Relaxed surfaces of MgIn2O4 (P4122)

Miller indices refer to the conventional cell with roughly a = 6.3 Å, c = 8.9 Å. A slab's termination, or an adsorbate's site, needn't be the most stable one. Unless it was free, the lattice is the bulk crystal's, which may come from another functional.

A (210) slab (32 In, 16 Mg and 64 O atoms), relaxed in r2SCAN:
112
Lattice="8.8825 0 0 0 14.0247 0 0 0 25.5577" pbc="T T F"
O 4.185 10.878 7.049
O 0.358 10.792 7.27
Mg 2.263 10.951 7.453
O 6.582 5.617 7.634
O 2.263 12.921 7.762
O 2.612 5.686 7.946
Mg 4.514 12.619 7.94
In 4.643 5.687 7.971
In 8.855 12.648 7.99
O 6.656 12.814 7.997
In 5.158 9.552 8.155
O 8.869 0.794 8.364
O 4.377 7.737 8.622
O 0.135 7.86 8.586
O 4.462 0.494 8.658
In 2.281 0.683 8.744
In 6.608 0.737 8.654
In 2.17 7.631 8.667
Mg 8.86 9.821 9.021
O 6.757 2.726 9.111
In 7.776 6.328 9.135
O 2.287 9.755 9.081
O 2.071 2.695 9.326
In 8.837 2.808 9.301
O 6.773 9.898 9.293
O 0.173 4.814 9.887
Mg 2.301 4.873 9.88
O 8.696 11.76 9.907
O 4.609 11.904 9.882
O 4.382 4.99 9.978
Mg 6.682 11.883 9.979
O 2.413 6.881 10.634
In 5.581 3.498 10.667
Mg 4.473 6.958 10.747
O 6.567 7.01 10.723
In 3.323 10.496 10.73
O 6.639 13.924 10.654
O 2.387 0.131 10.821
In 4.504 13.91 10.813
O 0.002 9.264 11.236
In 6.721 9.06 11.288
O 0.066 2.255 11.382
O 4.535 8.96 11.447
O 4.472 1.98 11.533
In 2.277 2.156 11.525
O 2.145 4.22 11.886
In 0.061 11.322 11.946
Mg 0.059 4.31 11.968
In 1.159 7.734 12.017
O 6.742 11.158 11.954
O 6.858 4.283 12.077
In 7.831 0.688 12.169
O 2.216 11.35 12.222
O 8.798 6.235 12.699
Mg 6.704 6.262 12.675
O 4.639 6.378 12.701
O 0.198 13.256 12.857
Mg 2.263 13.373 12.883
O 4.357 13.399 12.858
O 6.657 8.285 13.336
In 3.39 4.922 13.388
O 2.416 1.327 13.481
In 5.6 11.901 13.541
Mg 4.5 1.3 13.59
In 4.503 8.312 13.611
O 2.301 8.477 13.604
O 6.586 1.39 13.672
In 6.718 3.454 14.032
O 0.031 3.629 14.025
O 0.094 10.674 14.111
O 4.508 3.355 14.176
O 4.443 10.371 14.322
In 2.28 10.574 14.27
O 6.829 5.479 14.737
In 0.063 5.725 14.744
In 7.764 9.139 14.828
O 2.126 12.625 14.834
Mg 0.031 12.677 14.81
In 1.14 2.112 14.89
O 2.198 5.711 14.903
O 6.855 12.753 14.924
O 8.823 0.62 15.58
Mg 2.24 7.752 15.578
Mg 6.742 0.736 15.677
O 4.614 0.796 15.67
O 0.168 7.731 15.676
O 4.254 7.875 15.651
O 6.512 2.915 16.231
In 4.396 2.802 16.257
O 2.332 9.736 16.265
O 2.316 2.884 16.447
In 3.335 13.307 16.423
Mg 4.419 9.813 16.536
O 6.728 9.88 16.476
In 6.722 4.927 16.813
In 2.167 4.873 16.903
O 0.021 5.116 16.9
O 8.818 11.898 16.936
In 6.611 12.004 16.891
O 4.577 11.775 16.971
O 4.428 4.816 17.194
In 0.717 10.083 17.402
O 2.215 6.82 17.561
Mg 0.073 7.016 17.617
In 4.414 6.986 17.568
In 0.202 13.947 17.586
O 7.053 13.948 17.612
O 6.704 6.713 17.796
O 2.14 14.017 17.924
Mg 6.704 8.684 18.104
O 4.799 8.842 18.288
O 8.626 8.756 18.509

A (210) slab (32 In, 16 Mg and 64 O atoms), relaxed in r2SCAN:
112
Lattice="8.8825 0 0 0 14.0247 0 0 0 25.7142" pbc="T T F"
O 4.6 9.447 7.053
O 4.48 1.999 7.277
Mg 2.642 2.223 7.611
O 6.286 12.43 7.696
O 2.494 4.086 7.824
Mg 4.545 4.021 7.977
In 4.472 11.294 7.956
In 5.589 0.461 8.05
O 6.464 4.316 8.053
O 2.378 11.313 8.142
In 3.767 8.127 8.237
In 6.742 6.214 8.647
O 4.501 6.263 8.627
O 8.852 6.488 8.55
O 0.033 13.583 8.628
In 2.032 13.212 8.858
O 4.126 13.328 8.93
O 2.007 1.363 9.199
In 1.174 4.886 9.164
O 6.712 8.274 9.213
In 7.692 12.052 9.225
O 6.825 1.421 9.403
In 8.824 8.426 9.355
O 2.109 8.524 9.425
Mg 8.857 1.356 9.464
Mg 6.685 3.445 9.862
O 8.807 3.374 9.943
O 4.544 3.519 9.983
Mg 2.2 10.541 10.041
O 8.858 10.455 9.955
O 4.376 10.557 10.018
In 3.311 2.049 10.734
In 4.415 5.526 10.727
O 6.592 5.485 10.701
O 2.249 5.646 10.831
In 5.628 9.123 10.798
O 2.281 12.468 10.846
Mg 4.389 12.532 10.83
O 6.51 12.62 10.863
In 6.632 0.654 11.414
O 8.829 0.814 11.432
O 4.378 7.596 11.49
In 2.2 7.723 11.478
O 0.016 7.886 11.45
O 4.46 0.534 11.553
O 6.716 2.758 11.927
O 2.045 9.792 11.999
In 8.87 2.922 12.059
Mg 8.863 9.905 12.123
O 2.154 2.896 12.243
In 7.726 6.323 12.22
O 6.806 9.897 12.265
In 1.076 13.3 12.276
O 4.274 5.03 12.812
Mg 6.651 11.889 12.814
O 4.57 11.956 12.805
O 0.129 4.874 12.909
Mg 2.21 4.941 12.9
O 8.715 11.8 12.902
In 5.517 3.529 13.438
O 2.365 6.933 13.449
In 3.285 10.506 13.494
O 6.595 13.933 13.472
Mg 4.422 6.924 13.591
O 6.486 7.038 13.715
In 4.429 13.908 13.655
O 2.275 0.047 13.787
O 0.019 2.271 14.161
In 6.641 9.107 14.236
O 8.819 9.233 14.224
O 4.388 1.991 14.282
In 2.191 2.151 14.301
O 4.457 8.944 14.264
O 2.068 4.21 14.851
Mg 8.83 4.298 14.884
O 6.722 4.362 14.868
In 1.187 7.706 14.916
O 6.69 11.184 14.883
In 7.752 0.756 14.98
O 2.15 11.345 15.013
In 8.856 11.304 14.987
Mg 6.641 6.288 15.673
O 8.817 6.273 15.696
O 0.103 13.311 15.731
O 4.417 6.375 15.759
O 4.365 13.456 15.772
Mg 2.243 13.384 15.852
Mg 4.416 1.448 16.25
O 2.384 1.384 16.311
O 6.55 8.306 16.289
In 4.383 8.403 16.359
O 6.448 1.442 16.515
In 3.251 4.777 16.49
O 2.271 8.555 16.501
In 5.615 11.943 16.551
O 8.567 3.502 16.784
In 6.473 3.618 16.856
O 4.474 3.246 17.086
O 0.06 10.567 17.087
In 2.3 10.616 17.068
O 4.411 10.341 17.164
In 8.208 8.703 17.477
O 6.819 5.516 17.572
In 1.148 2.344 17.664
O 2.023 12.514 17.661
Mg 0.104 12.808 17.737
In 0.031 5.536 17.758
O 6.935 12.744 17.89
O 1.845 4.4 18.018
Mg 7.083 0.582 18.103
O 0.039 0.806 18.437
O 0.159 7.383 18.661

A (001) slab (32 In, 16 Mg and 64 O atoms), relaxed in r2SCAN:
112
Lattice="8.87 0 0 0 8.87 0 0 0 32.105" pbc="T T F"
In 7.417 8.135 8.019
O 7.544 5.709 8.138
O 0.841 7.938 8.077
O 3.073 0.968 8.207
O 5.622 3.527 8.163
O 5.446 7.64 8.248
O 7.862 1.223 8.291
In 7.664 3.412 8.311
In 3.177 7.794 8.301
Mg 1.068 1.171 8.372
O 0.836 3.215 8.356
Mg 5.405 5.514 8.378
O 3.409 5.804 8.418
In 4.411 2.215 9.211
In 0.235 6.377 9.328
O 7.714 7.842 10.295
O 0.973 1.137 10.42
O 5.436 5.61 10.426
O 5.662 1.038 10.494
Mg 7.793 1.129 10.486
O 7.823 3.247 10.486
In 1.196 3.257 10.45
Mg 3.391 5.485 10.454
O 3.365 7.68 10.492
In 5.527 7.73 10.498
O 3.334 3.382 10.573
O 1.336 5.408 10.65
In 6.615 4.457 11.641
In 2.176 0.027 11.653
O 7.722 0.993 12.557
O 3.312 5.445 12.601
In 5.586 1.178 12.684
O 1.252 3.395 12.659
Mg 3.39 3.375 12.691
Mg 7.813 7.812 12.721
O 5.703 7.852 12.65
O 3.414 1.249 12.787
In 1.186 5.577 12.78
O 7.857 5.704 12.766
O 5.45 3.294 12.868
O 0.99 7.717 12.853
In 8.865 2.195 13.803
In 4.446 6.646 13.821
O 3.413 3.298 14.814
O 7.847 7.733 14.812
O 5.461 1.242 14.872
Mg 5.481 3.38 14.941
In 7.703 5.604 14.949
O 1.018 5.678 14.925
Mg 1.044 7.824 14.946
In 3.275 1.171 14.951
O 7.635 3.41 14.979
O 3.193 7.849 14.981
O 1.135 1.022 15.065
O 5.577 5.455 15.068
In 6.666 0.016 16.04
In 2.231 4.419 16.065
O 5.57 3.413 17.04
O 1.142 7.85 17.037
O 3.2 1.025 17.126
O 7.628 5.456 17.124
Mg 1.046 1.055 17.164
O 1.026 3.193 17.233
In 7.71 3.264 17.154
Mg 5.479 5.481 17.159
O 5.453 7.627 17.18
In 3.268 7.701 17.156
O 7.848 1.137 17.291
O 3.412 5.572 17.293
In 4.43 2.24 18.302
In 0.011 6.659 18.284
O 1.015 1.141 19.237
O 7.849 3.186 19.318
O 5.425 5.588 19.252
O 3.422 7.601 19.339
In 5.621 7.728 19.325
O 5.687 1.04 19.446
Mg 7.825 1.06 19.414
In 1.151 3.257 19.421
Mg 3.378 5.493 19.384
O 3.287 3.442 19.548
O 1.268 5.453 19.455
O 7.747 7.86 19.504
In 6.611 4.408 20.452
In 2.18 8.848 20.464
O 7.769 1.053 21.532
O 5.771 7.897 21.455
O 3.388 1.188 21.619
Mg 3.358 3.306 21.619
O 1.227 3.397 21.611
In 1.092 5.575 21.607
O 7.8 5.625 21.613
In 5.631 1.178 21.655
O 5.408 3.298 21.685
O 1.001 7.695 21.679
Mg 7.826 7.82 21.651
O 3.279 5.463 21.81
In 4.67 6.928 22.777
In 8.846 2.22 22.894
O 5.271 1.22 23.749
Mg 5.503 3.264 23.733
O 7.844 7.501 23.687
Mg 0.97 7.791 23.727
In 3.229 1.023 23.794
O 3.427 3.212 23.814
In 7.612 5.511 23.804
O 1.187 0.908 23.942
O 7.508 3.467 23.898
O 1.011 5.665 23.857
O 5.276 5.367 24.029
O 3.109 7.596 23.967
In 2.982 5.17 24.086

A (110) slab (24 In, 12 Mg and 48 O atoms), relaxed in r2SCAN:
84
Lattice="8.87 0 0 0 8.8825 0 0 0 27.645" pbc="T T F"
O 8.191 0.207 7.991
In 1.468 0.43 8.016
O 5.68 2.018 8.181
O 3.26 4.662 8.201
O 1.335 6.8 8.159
Mg 5.426 0.064 8.32
O 1.053 2.409 8.302
Mg 3.439 6.66 8.332
O 5.416 7.001 8.338
O 3.397 8.787 8.25
In 7.719 2.339 8.37
O 8.013 4.407 8.438
In 1.201 4.595 8.374
In 4.442 3.327 9.223
In 8.645 7.525 9.322
O 1.158 0.119 10.311
In 5.583 6.597 10.354
O 3.406 6.739 10.429
O 5.505 8.863 10.396
O 3.219 2.167 10.54
Mg 1.086 2.291 10.549
O 7.902 2.341 10.499
O 1.053 4.347 10.513
Mg 7.828 4.41 10.542
In 3.338 8.881 10.495
O 5.66 4.429 10.55
O 7.685 6.462 10.677
In 6.694 1.134 11.632
In 2.215 5.57 11.656
Mg 1.042 -0.001 12.638
O 3.172 0.054 12.644
O 1.153 2.074 12.599
O 7.726 4.549 12.643
O 5.655 6.601 12.6
In 5.593 4.44 12.744
Mg 7.795 6.656 12.694
O 7.868 8.755 12.748
In 3.283 2.239 12.75
O 1.009 6.817 12.756
O 5.46 2.271 12.858
O 3.416 4.395 12.871
In 0.003 3.305 13.811
In 4.432 7.747 13.834
O 7.845 6.713 14.787
O 1.019 8.836 14.774
O 3.426 2.376 14.889
O 5.437 4.313 14.897
In 1.152 6.68 14.895
In 7.712 8.881 14.901
O 5.579 0.108 15.002
Mg 5.51 2.215 14.951
O 7.65 2.16 15.045
Mg 3.393 4.441 15.007
O 1.263 4.495 15.001
O 3.282 6.515 15.046
In 2.22 1.129 15.989
In 6.611 5.576 16.013
O 5.62 2.021 16.968
O 1.216 6.608 17.105
Mg 3.349 6.732 17.096
O 5.403 6.782 17.146
O 3.382 8.788 17.132
Mg 5.477 8.851 17.103
O 7.645 8.87 17.095
O 1.029 2.297 17.216
In 1.097 4.439 17.15
O 7.8 4.421 17.249
In 7.722 2.156 17.291
O 3.277 4.561 17.334
In 4.66 3.084 18.323
In 8.863 7.768 18.422
O 5.292 8.848 19.207
In 3.234 0.154 19.271
Mg 0.996 2.218 19.313
O 7.889 2.56 19.307
Mg 7.879 4.505 19.325
In 5.586 6.78 19.275
O 3.382 6.851 19.343
O 1.175 0.221 19.444
O 1.038 4.345 19.395
O 3.1 2.358 19.486
O 7.625 6.459 19.464
In 2.967 4.871 19.629
O 5.114 4.648 19.654

A (211) slab (32 In, 16 Mg and 64 O atoms), relaxed in r2SCAN with the first 43 atoms held:
112
Lattice="10.8737 0 0 -3.6382 12.0141 0 0 0 24.9012" pbc="T T F"
O 1.032 10.929 10.538
O 2.737 4.945 10.607
In 1.822 1.364 10.765
In -0.008 7.367 10.791
Mg 5.442 0.773 11.043
In 4.486 3.763 11.147
In -0.858 3.875 11.078
Mg -2.771 9.769 11.147
Mg 2.76 9.883 11.078
In 3.623 6.864 11.181
In 9.062 0.257 11.443
In 7.254 6.289 11.451
O 6.287 2.644 11.649
O 4.445 8.785 11.65
O 3.461 11.72 11.74
O -1.043 8.813 11.833
O -1.87 11.586 11.832
O 0.891 2.857 11.885
O 0.059 5.629 11.895
O 5.307 5.664 11.864
In -0.005 10.603 12.382
Mg 1.814 4.68 12.519
O 4.597 0.461 12.985
O 1.86 9.666 13.007
O 9.194 3.649 13.097
O 3.569 3.692 13.08
O 2.801 6.409 13.104
O 7.403 9.524 13.085
O 8.288 6.559 13.212
O 9.993 0.575 13.281
In 5.44 9.008 13.44
In 7.248 2.997 13.466
Mg -1.814 8.417 13.718
Mg 4.485 5.399 13.822
Mg -0.857 5.513 13.752
In -2.77 11.408 13.821
In 2.759 11.519 13.753
In 0.005 2.494 13.855
In 3.636 1.919 14.126
In 1.806 7.901 14.117
O 0.827 4.415 14.325
O -0.969 10.288 14.323
O -0.157 7.35 14.415
Mg 2.048 1.48 7.521
O 1.882 10.009 7.612
O 3.603 0.471 7.692
O 2.838 3.147 7.749
O 3.017 6.25 7.657
O 9.043 0.3 7.886
O 7.244 6.209 7.881
O 8.404 3.349 7.963
O 6.494 9.269 7.998
In 5.245 5.815 8.182
In 3.482 11.566 8.209
In 2.864 8.267 8.396
Mg 4.43 2.127 8.5
Mg 9.794 2.121 8.505
Mg 8.953 5.163 8.491
In 8.095 8.062 8.519
In 7.069 11.157 8.5
In 0.15 10.7 8.635
In 1.922 4.716 8.656
O 0.726 1.089 8.867
O -0.042 4.109 9.03
O -1.039 6.978 8.993
O -1.838 10.076 8.976
O 6.153 1.161 9.099
O 5.314 3.928 9.11
O 4.638 7.346 9.381
O 3.848 9.943 9.365
In 7.226 2.979 9.593
Mg 5.537 9.042 9.905
O 1.922 8.003 10.338
O 3.766 1.869 10.446
O 9.11 2.032 10.423
O 8.201 4.794 10.409
O 7.258 8.087 10.5
O 6.493 10.802 10.513
O 5.352 7.184 14.434
O 6.173 4.391 14.492
O 4.513 10.53 14.508
O 1.707 1.312 14.612
O 7.279 1.271 14.58
In 7.219 6.205 15.035
Mg 9.044 0.253 15.256
O 8.198 7.981 15.545
O 9.108 5.288 15.726
O 10.005 2.024 15.816
O 7.253 11.346 15.839
O 1.795 11.261 15.909
O 4.689 2.217 15.994
O 3.686 5.106 15.987
O 2.883 8.27 15.951
In 1.612 4.857 16.204
In -0.187 10.711 16.241
Mg 6.473 1.125 16.425
Mg 5.551 4.114 16.371
Mg 0.787 1.09 16.473
In 8.759 3.468 16.543
In 4.589 7.087 16.451
In -0.846 7.271 16.466
In 3.749 10.115 16.5
In 7.466 9.481 16.731
O 6.208 5.9 16.902
O 4.321 11.986 16.964
O 5.48 8.954 17.108
O 6.965 2.924 17.165
O 1.486 2.979 17.237
O 2.481 0.238 17.297
O 0.636 6.222 17.321
O -1.256 9.26 17.297
In 3.245 2.086 17.383

A (110) slab (24 In, 12 Mg and 48 O atoms), relaxed in r2SCAN:
84
Lattice="8.87 0 0 0 8.8825 0 0 0 27.6165" pbc="T T F"
O 3.359 6.846 8.135
O 5.511 8.698 8.135
O 1.295 0.296 8.237
O 7.575 6.366 8.237
In 3.424 0.084 8.311
O 7.947 2.329 8.253
O 0.923 4.333 8.253
In 5.446 6.577 8.311
In 0 7.772 8.312
O 3.136 2.115 8.419
Mg 1.073 2.362 8.423
Mg 7.797 4.3 8.423
O 5.734 4.547 8.419
In 6.623 1.212 9.23
In 2.247 5.45 9.23
O 0.961 6.85 10.307
O 7.909 8.695 10.307
O 3.201 0.05 10.492
O 1.154 2.094 10.501
In 3.3 2.264 10.506
In 5.57 4.398 10.506
O 7.716 4.568 10.501
O 5.669 6.612 10.492
Mg 1.171 0.105 10.574
Mg 7.699 6.557 10.574
O 5.482 2.228 10.652
O 3.388 4.434 10.652
In 0 3.331 11.626
In 4.435 7.772 11.657
In 7.707 0.021 12.594
In 1.163 6.641 12.594
O 7.859 6.736 12.589
O 1.011 8.808 12.589
O 3.425 2.354 12.676
O 5.445 4.308 12.676
O 5.609 0.127 12.798
O 7.641 2.149 12.81
Mg 5.501 2.22 12.754
Mg 3.369 4.442 12.754
O 1.229 4.513 12.81
O 3.261 6.535 12.798
In 2.254 1.11 13.808
In 6.616 5.552 13.808
O 7.641 0.072 14.806
O 5.609 2.093 14.819
O 3.261 4.569 14.819
O 1.229 6.59 14.806
Mg 5.501 0.001 14.863
Mg 3.369 6.661 14.863
O 5.445 6.795 14.941
O 3.425 8.749 14.941
In 7.707 2.2 15.022
O 1.011 2.295 15.027
O 7.859 4.367 15.027
In 1.163 4.462 15.022
In 4.435 3.331 15.96
In 0 7.772 15.991
Mg 1.171 2.115 17.042
Mg 7.699 4.547 17.042
O 3.388 6.669 16.965
O 5.482 8.876 16.965
O 1.154 0.126 17.116
O 3.201 2.171 17.125
O 5.669 4.491 17.125
O 7.716 6.536 17.116
In 5.57 6.706 17.11
In 3.3 8.839 17.11
O 7.909 2.408 17.31
O 0.961 4.254 17.31
In 6.623 1.009 18.386
In 2.247 5.653 18.386
O 3.136 0.105 19.197
O 5.734 6.557 19.197
Mg 7.797 6.803 19.194
Mg 1.073 8.741 19.194
In 3.424 2.136 19.306
In 0 3.331 19.305
In 5.446 4.526 19.306
O 1.295 1.924 19.38
O 7.575 4.738 19.38
O 0.923 6.77 19.364
O 7.947 8.775 19.364
O 5.511 2.405 19.482
O 3.359 4.257 19.482

A (001) slab (48 In, 24 Mg and 96 O atoms), relaxed in r2SCAN with the first 62 atoms held:
168
Lattice="8.87 0 0 0 8.87 0 0 0 40.9875" pbc="T T F"
O 1.138 1.018 15.074
O 5.573 5.453 15.074
In 6.667 0 16.053
In 2.232 4.435 16.053
O 5.573 3.417 17.031
O 1.138 7.852 17.031
O 3.191 1.024 17.115
O 7.626 5.459 17.115
Mg 1.051 1.051 17.163
O 1.024 3.191 17.211
In 7.705 3.27 17.163
Mg 5.486 5.486 17.163
O 5.459 7.626 17.211
In 3.27 7.705 17.163
O 7.852 1.138 17.295
O 3.417 5.573 17.295
In 4.435 2.232 18.273
In 0 6.667 18.273
O 1.018 1.138 19.252
O 7.846 3.191 19.335
O 5.453 5.573 19.252
O 3.411 7.626 19.335
O 5.679 1.024 19.432
Mg 7.819 1.051 19.383
In 1.165 3.27 19.383
O 1.244 5.459 19.432
Mg 3.384 5.486 19.383
In 5.6 7.705 19.383
O 3.297 3.417 19.515
O 7.732 7.852 19.515
In 2.203 0 20.494
In 6.638 4.435 20.494
O 7.732 1.018 21.472
O 3.297 5.453 21.472
In 5.6 1.165 21.604
O 1.244 3.411 21.556
Mg 3.384 3.384 21.604
In 1.165 5.6 21.604
O 5.679 7.846 21.556
Mg 7.819 7.819 21.604
O 3.411 1.244 21.652
O 5.453 3.297 21.736
O 7.846 5.679 21.652
O 1.018 7.732 21.736
In 0 2.203 22.714
In 4.435 6.638 22.714
O 3.417 3.297 23.693
O 7.852 7.732 23.693
In 3.27 1.165 23.825
O 5.459 1.244 23.777
Mg 5.486 3.384 23.825
In 7.705 5.6 23.825
O 1.024 5.679 23.777
Mg 1.051 7.819 23.825
O 7.626 3.411 23.873
O 3.191 7.846 23.873
O 1.138 1.018 23.957
O 5.573 5.453 23.957
In 6.667 0 24.935
In 2.232 4.435 24.935
O 5.573 3.417 25.913
O 1.138 7.852 25.913
In 7.417 8.135 8.019
O 7.544 5.707 8.138
O 0.84 7.937 8.077
O 3.074 0.966 8.209
O 5.623 3.525 8.165
O 5.447 7.639 8.249
O 7.862 1.223 8.29
In 7.666 3.411 8.311
In 3.178 7.792 8.302
Mg 1.069 1.17 8.373
O 0.837 3.212 8.357
Mg 5.407 5.513 8.379
O 3.411 5.803 8.418
In 4.413 2.213 9.213
In 0.232 6.377 9.331
O 7.715 7.841 10.297
O 0.974 1.135 10.421
O 5.437 5.609 10.427
O 5.664 1.036 10.498
Mg 7.793 1.128 10.488
O 7.824 3.245 10.486
In 1.196 3.254 10.451
Mg 3.392 5.484 10.454
O 3.366 7.678 10.493
In 5.528 7.729 10.499
O 3.335 3.38 10.574
O 1.337 5.405 10.648
In 6.615 4.453 11.64
In 2.177 0.026 11.652
O 7.724 0.992 12.56
O 3.312 5.443 12.601
In 5.59 1.174 12.69
O 1.251 3.393 12.661
Mg 3.391 3.374 12.691
O 5.704 7.849 12.651
Mg 7.814 7.812 12.722
O 3.416 1.247 12.787
In 1.186 5.576 12.776
O 7.856 5.703 12.763
O 5.452 3.291 12.87
O 0.991 7.716 12.852
In 8.868 2.191 13.811
In 4.446 6.643 13.822
O 3.413 3.297 14.814
O 7.846 7.731 14.813
In 3.275 1.169 14.947
O 5.465 1.234 14.879
Mg 5.483 3.378 14.942
In 7.699 5.599 14.943
O 1.015 5.683 14.918
Mg 1.045 7.824 14.945
O 7.635 3.408 14.981
O 3.195 7.845 14.983
O 3.2 1.027 26.007
Mg 1.048 1.057 26.046
In 7.71 3.266 26.041
Mg 5.48 5.481 26.042
O 7.63 5.46 26.004
In 3.264 7.706 26.045
O 1.03 3.201 26.108
O 5.45 7.622 26.069
O 7.848 1.138 26.174
O 3.411 5.574 26.175
In 4.433 2.244 27.177
In 0.011 6.662 27.165
O 1.017 1.144 28.118
O 5.426 5.589 28.135
O 7.851 3.188 28.201
O 3.421 7.602 28.224
In 5.621 7.729 28.212
O 5.686 1.042 28.327
Mg 7.826 1.061 28.296
In 1.155 3.261 28.298
O 1.269 5.456 28.337
Mg 3.379 5.493 28.266
O 3.289 3.443 28.428
O 7.747 7.862 28.387
In 6.612 4.409 29.335
In 2.18 8.852 29.347
O 5.772 7.9 30.339
O 7.77 1.055 30.414
O 3.389 1.19 30.501
In 5.631 1.181 30.536
Mg 3.358 3.307 30.499
O 1.229 3.399 30.49
In 1.093 5.576 30.489
O 7.801 5.627 30.495
Mg 7.827 7.821 30.534
O 5.409 3.3 30.567
O 1.002 7.696 30.561
O 3.28 5.464 30.691
In 4.667 6.928 31.657
In 8.848 2.222 31.774
O 5.272 1.223 32.63
Mg 5.504 3.265 32.614
O 7.846 7.502 32.569
Mg 0.972 7.792 32.609
In 3.231 1.024 32.676
O 3.427 3.212 32.697
In 7.613 5.513 32.686
O 1.012 5.666 32.738
O 1.188 0.91 32.823
O 7.509 3.469 32.778
O 3.109 7.598 32.849
O 5.275 5.368 32.91
In 2.982 5.17 32.969

A (210) slab (48 In, 24 Mg and 96 O atoms), relaxed in r2SCAN with the first 62 atoms held:
168
Lattice="8.8825 0 0 0 14.0247 0 0 0 31.1676" pbc="T T F"
Mg 6.662 6.275 12.706
O 4.573 6.368 12.702
O 8.751 6.215 12.778
O 4.309 13.419 12.78
O 0.132 13.267 12.856
Mg 2.221 13.36 12.852
O 2.353 1.325 13.423
O 6.614 8.313 13.356
Mg 4.441 1.329 13.517
In 3.331 4.913 13.467
In 4.441 8.343 13.516
In 5.552 11.935 13.485
O 6.53 1.401 13.576
O 2.269 8.453 13.636
In 6.662 3.47 14.11
O 8.834 3.63 14.08
O 0.048 10.674 14.143
O 4.489 3.351 14.219
O 4.393 10.395 14.283
In 2.221 10.554 14.253
O 6.71 5.572 14.727
In 0 5.681 14.847
O 2.089 12.623 14.787
Mg 0 12.695 14.846
In 1.11 2.09 14.878
In 7.772 9.112 14.896
O 6.794 12.699 14.939
O 2.173 5.712 15.006
Mg 6.662 0.665 15.511
O 4.573 0.758 15.507
O 8.751 0.606 15.583
O 4.309 7.809 15.585
O 0.132 7.657 15.661
Mg 2.221 7.75 15.657
O 6.614 2.703 16.161
O 2.353 9.74 16.228
In 4.441 2.733 16.321
In 5.552 6.325 16.29
Mg 4.441 9.744 16.322
In 3.331 13.328 16.271
O 2.269 2.843 16.441
O 6.53 9.816 16.381
O 0.048 5.064 16.948
In 6.662 11.885 16.915
O 8.834 12.045 16.884
O 4.489 11.765 17.024
O 4.393 4.785 17.088
In 2.221 4.944 17.058
O 6.71 13.987 17.532
O 2.089 7.013 17.592
In 0 0.071 17.652
In 7.772 3.502 17.701
Mg 0 7.085 17.651
O 6.794 7.09 17.744
In 1.11 10.505 17.683
O 2.173 0.102 17.811
Mg 6.662 9.08 18.316
O 4.573 9.173 18.312
O 4.309 2.199 18.39
O 8.751 9.02 18.388
O 0.132 2.047 18.466
Mg 2.221 2.14 18.462
O 4.138 10.875 7.039
O 0.306 10.801 7.259
Mg 2.212 10.957 7.431
O 6.53 5.624 7.644
O 2.208 12.934 7.733
Mg 4.479 12.624 7.907
O 2.557 5.694 7.963
In 4.589 5.689 7.977
In 8.813 12.656 7.988
O 6.616 12.827 7.972
In 5.112 9.556 8.158
O 8.82 0.817 8.345
O 4.415 0.508 8.603
In 6.565 0.758 8.621
O 4.327 7.741 8.626
O 0.083 7.869 8.583
In 2.227 0.706 8.702
In 2.116 7.638 8.681
Mg 8.819 9.831 9.013
O 6.708 2.742 9.125
In 7.726 6.341 9.142
O 2.228 9.766 9.063
O 2.017 2.72 9.304
In 8.786 2.839 9.293
O 6.732 9.896 9.291
O 4.561 11.911 9.848
O 0.122 4.836 9.915
Mg 2.252 4.896 9.909
O 8.654 11.76 9.908
O 4.336 4.998 9.985
Mg 6.637 11.889 9.96
O 6.59 13.93 10.61
In 5.552 3.527 10.699
O 2.358 6.897 10.651
Mg 4.425 6.95 10.744
O 6.524 7.009 10.744
In 3.263 10.517 10.7
O 2.333 0.143 10.772
In 4.452 13.936 10.751
In 6.695 9.06 11.294
O 8.853 9.256 11.258
O 0.024 2.283 11.369
O 4.49 8.976 11.407
O 4.408 2.001 11.493
In 2.223 2.172 11.487
O 2.1 4.229 11.93
O 6.693 11.166 11.926
Mg 0.005 4.315 12.009
In 0.003 11.322 11.962
In 7.794 0.698 12.113
O 6.809 4.29 12.134
In 1.097 7.706 12.065
O 2.163 11.344 12.21
O 2.367 4.125 19.033
O 6.605 11.095 18.957
In 5.538 0.709 19.103
In 3.353 7.717 19.054
Mg 4.446 4.1 19.158
O 6.541 4.185 19.237
In 4.444 11.117 19.205
O 2.252 11.273 19.242
In 6.665 6.243 19.681
O 8.85 6.414 19.674
O 4.465 6.132 19.798
O 0.049 13.463 19.76
O 4.411 13.183 19.909
In 2.253 13.379 19.874
O 2.083 1.406 20.424
Mg 8.866 1.465 20.423
O 6.775 8.272 20.395
In 0.011 8.504 20.417
O 6.799 1.518 20.517
In 1.111 4.888 20.469
In 7.704 11.922 20.468
O 2.149 8.509 20.557
O 8.778 3.417 21.183
Mg 2.196 10.55 21.207
Mg 6.693 3.519 21.258
O 4.563 3.579 21.252
O 0.12 10.529 21.319
O 4.213 10.679 21.26
In 4.345 5.575 21.875
O 6.459 5.695 21.864
O 2.291 12.543 21.877
In 3.285 2.074 22.026
O 2.267 5.673 22.043
O 6.67 12.674 22.105
Mg 4.378 12.609 22.154
O 8.768 0.674 22.541
In 6.558 0.777 22.487
In 2.124 7.657 22.547
In 6.669 7.709 22.466
O 4.524 0.546 22.584
O 8.857 7.906 22.565
O 4.378 7.598 22.823
In 0.67 12.884 23.009
In 0.148 2.725 23.19
O 6.998 2.721 23.205
O 2.175 9.612 23.196
In 4.372 9.783 23.179
Mg 0.038 9.816 23.26
O 6.649 9.506 23.435
O 2.089 2.79 23.524
Mg 6.653 11.482 23.736
O 4.747 11.639 23.908
O 8.579 11.564 24.129
